Relaxed crystal structures

ZnSc2O2 (I4/mmm), relaxed in r2SCAN:
{"group": "I4/mmm", "cell": {"a": 3.711, "c": 10.64}, "sites": [["Sc", "4e", 0, 0, 0.3403], ["Zn", "2a", 0, 0, 0], ["O", "4d", 0, 0.5, 0.25]]}

CdSc2O2 (I4/mmm), relaxed in r2SCAN:
{"group": "I4/mmm", "cell": {"a": 3.765, "c": 10.848}, "sites": [["Sc", "4e", 0, 0, 0.3365], ["Cd", "2a", 0, 0, 0], ["O", "4d", 0, 0.5, 0.25]]}

La2CdO2 (I4/mmm), relaxed in r2SCAN:
{"group": "I4/mmm", "cell": {"a": 4.182, "c": 13.136}, "sites": [["La", "4e", 0, 0, 0.3384], ["Cd", "2a", 0, 0, 0], ["O", "4d", 0, 0.5, 0.25]]}

La2HgO2 (I4/mmm), relaxed in r2SCAN:
{"group": "I4/mmm", "cell": {"a": 4.171, "c": 12.822}, "sites": [["La", "4e", 0, 0, 0.3415], ["Hg", "2a", 0, 0, 0], ["O", "4d", 0, 0.5, 0.25]]}
